Relaxed crystal structures

ThRhSn (F-43m), relaxed in r2SCAN:
{"group": "F-43m", "cell": {"a": 6.716}, "sites": [["Th", "4a", 0, 0, 0], ["Sn", "4b", 0.5, 0.5, 0.5], ["Rh", "4c", 0.25, 0.25, 0.25]]}
